Relaxed surfaces of Ag2AlBSe4 (I-4)

Miller indices refer to the conventional cell with roughly a = 5.9 Å, c = 10.3 Å. A slab's termination, or an adsorbate's site, needn't be the most stable one. Unless it was free, the lattice is the bulk crystal's, which may come from another functional.

A (110) slab with CO added as an adsorbate (12 Ag, 6 Al, 6 B, 1 C, 1 O and 24 Se atoms), relaxed in r2SCAN with the first 26 atoms held:
50
Lattice="8.3017 0 0 0 10.1415 0 0 0 26.8525" pbc="T T F"
Se 4.493 9.478 5.827
Se 0.959 3.929 6.057
Ag 3.204 7.579 6.749
B 1.508 2.498 7.013
Se 6.646 6.472 7.131
Ag 6.638 9.077 7.571
Al 4.063 0.108 7.978
Se 1.692 0.976 8.002
Al 8.28 5.127 8.075
Se 5.993 1.492 8.333
Ag 4.706 5.581 8.477
Se 2.06 6.273 8.557
Se 3.85 8.748 9.941
Se 7.903 3.724 9.973
Ag 6.324 7.476 9.964
B 6.201 2.501 10.107
Se 0.397 8.768 10.128
Ag 2.049 2.644 10.172
B 2.112 7.602 10.155
Se 4.483 3.712 10.259
Se 6.375 1.372 11.842
Se 2.212 6.436 11.88
Al 0.008 10.098 12.089
Ag 4.153 10.135 12.138
Ag 8.3 5.064 12.214
Al 4.142 5.028 12.263
Se 1.948 1.363 12.468
Se 6.078 6.445 12.512
Ag 2.107 7.846 14.09
Se 7.949 8.813 14.104
B 2.047 2.525 14.196
Se 3.728 3.742 14.255
B 6.249 7.568 14.251
Ag 6.08 2.419 14.369
Se 0.293 3.642 14.394
Se 4.57 8.813 14.393
Se 2.11 1.185 15.793
Ag 7.759 0.571 15.88
Se 6.484 6.542 16.018
Al 4.18 0.001 16.348
Al 0.179 5.193 16.313
Se 2.334 6.343 16.305
Ag 5.865 3.999 16.756
Se 5.806 1.415 17.24
Ag 1.05 2.563 17.597
B 2.085 7.591 17.729
Se 3.167 9.057 18.334
Se 8.055 4.467 18.502
C 0.881 7.553 18.687
O 0.064 7.79 19.436

A (110) slab with CO added as an adsorbate (12 Ag, 6 Al, 6 B, 1 C, 1 O and 24 Se atoms), relaxed in r2SCAN with the first 26 atoms held:
50
Lattice="8.3017 0 0 0 10.1415 0 0 0 26.8525" pbc="T T F"
Se 4.493 9.478 5.827
Se 0.959 3.929 6.057
Ag 3.204 7.579 6.749
B 1.508 2.498 7.013
Se 6.646 6.472 7.131
Ag 6.638 9.077 7.571
Al 4.063 0.108 7.978
Se 1.692 0.976 8.002
Al 8.28 5.127 8.075
Se 5.993 1.492 8.333
Ag 4.706 5.581 8.477
Se 2.06 6.273 8.557
Se 3.85 8.748 9.941
Se 7.903 3.724 9.973
Ag 6.324 7.476 9.964
B 6.201 2.501 10.107
Se 0.397 8.768 10.128
Ag 2.049 2.644 10.172
B 2.112 7.602 10.155
Se 4.483 3.712 10.259
Se 6.375 1.372 11.842
Se 2.212 6.436 11.88
Al 0.008 10.098 12.089
Ag 4.153 10.135 12.138
Ag 8.3 5.064 12.214
Al 4.142 5.028 12.263
Se 1.937 1.357 12.507
Se 6.078 6.455 12.55
Ag 2.253 8.037 13.952
Se 8.012 8.813 14.116
B 2.023 2.519 14.242
Se 3.73 3.691 14.193
Ag 6.059 2.22 14.344
B 6.292 7.59 14.284
Se 0.28 3.644 14.442
Se 4.694 8.929 14.44
Ag 7.785 0.571 15.908
Se 2.117 1.244 15.898
Se 2.446 6.43 16.094
Se 6.552 6.558 16.073
Al 0.324 5.316 16.24
Ag 5.517 4.181 16.289
Al 4.211 0.034 16.456
Se 5.821 1.647 17.139
Ag 1.648 2.986 17.633
B 2.498 7.285 17.814
Se 3.436 8.875 18.358
Se 0.39 4.91 18.613
C 1.86 6.466 19.06
O 2.078 6.578 20.209

A (110) slab with CO added as an adsorbate (12 Ag, 6 Al, 6 B, 1 C, 1 O and 24 Se atoms), relaxed in r2SCAN with the first 26 atoms held:
50
Lattice="8.3017 0 0 0 10.1415 0 0 0 26.8525" pbc="T T F"
Se 4.493 9.478 5.827
Se 0.959 3.929 6.057
Ag 3.204 7.579 6.749
B 1.508 2.498 7.013
Se 6.646 6.472 7.131
Ag 6.638 9.077 7.571
Al 4.063 0.108 7.978
Se 1.692 0.976 8.002
Al 8.28 5.127 8.075
Se 5.993 1.492 8.333
Ag 4.706 5.581 8.477
Se 2.06 6.273 8.557
Se 3.85 8.748 9.941
Se 7.903 3.724 9.973
Ag 6.324 7.476 9.964
B 6.201 2.501 10.107
Se 0.397 8.768 10.128
Ag 2.049 2.644 10.172
B 2.112 7.602 10.155
Se 4.483 3.712 10.259
Se 6.375 1.372 11.842
Se 2.212 6.436 11.88
Al 0.008 10.098 12.089
Ag 4.153 10.135 12.138
Ag 8.3 5.064 12.214
Al 4.142 5.028 12.263
Se 1.942 1.365 12.476
Se 6.077 6.443 12.506
Ag 2.141 7.768 14.134
Se 7.982 8.76 14.08
B 2.053 2.543 14.19
Se 3.752 3.714 14.232
B 6.261 7.55 14.259
Se 0.265 3.637 14.409
Se 4.578 8.806 14.375
Ag 6.073 2.361 14.508
Ag 7.87 0.489 15.848
Se 2.147 1.217 15.798
Se 6.381 6.521 16.008
Al 4.201 0.033 16.279
Al 8.284 5.165 16.32
Se 2.356 6.069 16.278
Se 5.898 1.347 17.158
B 2.588 7.575 17.274
Ag 0.999 2.524 17.583
Ag 5.616 3.835 17.949
Se 3.202 8.959 18.268
Se 8.07 4.439 18.553
C 4.036 4.646 18.996
O 3.425 5.069 19.848

A (110) slab (12 Ag, 6 Al, 6 B and 24 Se atoms), relaxed in r2SCAN with the first 26 atoms held:
48
Lattice="8.3017 0 0 0 10.1415 0 0 0 26.8525" pbc="T T F"
Se 4.493 9.478 5.827
Se 0.959 3.929 6.057
Ag 3.204 7.579 6.749
B 1.508 2.498 7.013
Se 6.646 6.472 7.131
Ag 6.638 9.077 7.571
Al 4.063 0.108 7.978
Se 1.692 0.976 8.002
Al 8.28 5.127 8.075
Se 5.993 1.492 8.333
Ag 4.706 5.581 8.477
Se 2.06 6.273 8.557
Se 3.85 8.748 9.941
Se 7.903 3.724 9.973
Ag 6.324 7.476 9.964
B 6.201 2.501 10.107
Se 0.397 8.768 10.128
Ag 2.049 2.644 10.172
B 2.112 7.602 10.155
Se 4.483 3.712 10.259
Se 6.375 1.372 11.842
Se 2.212 6.436 11.88
Al 0.008 10.098 12.089
Ag 4.153 10.135 12.138
Ag 8.3 5.064 12.214
Al 4.142 5.028 12.263
Se 1.938 1.365 12.471
Se 6.076 6.441 12.512
Se 7.963 8.783 14.094
B 2.037 2.53 14.196
Se 3.751 3.696 14.223
B 6.244 7.57 14.247
Ag 2.095 7.715 14.183
Ag 6.118 2.395 14.389
Se 0.297 3.674 14.409
Se 4.542 8.793 14.378
Se 2.088 1.198 15.793
Ag 7.741 0.506 15.877
Se 6.452 6.566 16.023
Al 4.168 0.053 16.279
Al 0.077 5.174 16.373
Se 2.448 6.046 16.359
Ag 5.804 4.011 16.774
Se 5.801 1.406 17.214
B 2.635 7.57 17.342
Ag 0.938 2.504 17.597
Se 3.186 9.002 18.296
Se 7.951 4.402 18.525

A (110) slab (12 Ag, 6 Al, 6 B and 24 Se atoms), relaxed in HSE06+D4 with the first 26 atoms held:
48
Lattice="8.3017 0 0 0 10.1415 0 0 0 26.8525" pbc="T T F"
Se 4.493 9.478 5.827
Se 0.959 3.929 6.057
Ag 3.204 7.579 6.749
B 1.508 2.498 7.013
Se 6.646 6.472 7.131
Ag 6.638 9.077 7.571
Al 4.063 0.108 7.978
Se 1.692 0.976 8.002
Al 8.28 5.127 8.075
Se 5.993 1.492 8.333
Ag 4.706 5.581 8.477
Se 2.06 6.273 8.557
Se 3.85 8.748 9.941
Se 7.903 3.724 9.973
Ag 6.324 7.476 9.964
B 6.201 2.501 10.107
Se 0.397 8.768 10.128
Ag 2.049 2.644 10.172
B 2.112 7.602 10.155
Se 4.483 3.712 10.259
Se 6.375 1.372 11.842
Se 2.212 6.436 11.88
Al 0.008 10.098 12.089
Ag 4.153 10.135 12.138
Ag 8.3 5.064 12.214
Al 4.142 5.028 12.263
Se 1.939 1.353 12.439
Se 6.08 6.423 12.471
Se 7.961 8.749 14.045
B 2.026 2.521 14.139
Se 3.729 3.684 14.186
B 6.25 7.559 14.176
Ag 2.086 7.7 14.164
Ag 6.082 2.348 14.327
Se 0.284 3.632 14.346
Se 4.548 8.751 14.303
Se 2.098 1.194 15.715
Ag 7.806 0.449 15.823
Se 6.474 6.571 15.944
Al 4.189 0.06 16.147
Al 0.084 5.157 16.26
Se 2.465 5.993 16.253
Ag 5.727 4.076 16.675
Se 5.822 1.439 17.022
B 2.664 7.556 17.167
Ag 1.036 2.551 17.532
Se 3.217 8.98 18.13
Se 7.942 4.4 18.399

A (110) slab with CO added as an adsorbate (12 Ag, 6 Al, 6 B, 1 C, 1 O and 24 Se atoms), relaxed in HSE06+D4 with the first 26 atoms held:
50
Lattice="8.3017 0 0 0 10.1415 0 0 0 26.8525" pbc="T T F"
Se 4.493 9.478 5.827
Se 0.959 3.929 6.057
Ag 3.204 7.579 6.749
B 1.508 2.498 7.013
Se 6.646 6.472 7.131
Ag 6.638 9.077 7.571
Al 4.063 0.108 7.978
Se 1.692 0.976 8.002
Al 8.28 5.127 8.075
Se 5.993 1.492 8.333
Ag 4.706 5.581 8.477
Se 2.06 6.273 8.557
Se 3.85 8.748 9.941
Se 7.903 3.724 9.973
Ag 6.324 7.476 9.964
B 6.201 2.501 10.107
Se 0.397 8.768 10.128
Ag 2.049 2.644 10.172
B 2.112 7.602 10.155
Se 4.483 3.712 10.259
Se 6.375 1.372 11.842
Se 2.212 6.436 11.88
Al 0.008 10.098 12.089
Ag 4.153 10.135 12.138
Ag 8.3 5.064 12.214
Al 4.142 5.028 12.263
Se 1.938 1.342 12.471
Se 6.081 6.438 12.514
Ag 2.218 8.046 13.917
Se 3.716 3.66 14.142
Se 7.992 8.803 14.081
B 2.017 2.498 14.184
B 6.295 7.579 14.222
Ag 6.046 2.212 14.294
Se 0.28 3.604 14.383
Se 4.692 8.883 14.371
Se 2.121 1.23 15.817
Ag 7.818 0.534 15.888
Se 2.498 6.375 15.964
Se 6.586 6.553 15.994
Al 0.358 5.32 16.103
Ag 5.434 4.236 16.208
Al 4.215 0.021 16.344
Se 5.805 1.653 17.001
Ag 1.755 2.999 17.553
B 2.512 7.255 17.671
Se 3.408 8.857 18.22
Se 0.435 4.924 18.475
C 1.878 6.412 18.908
O 2.136 6.512 20.049
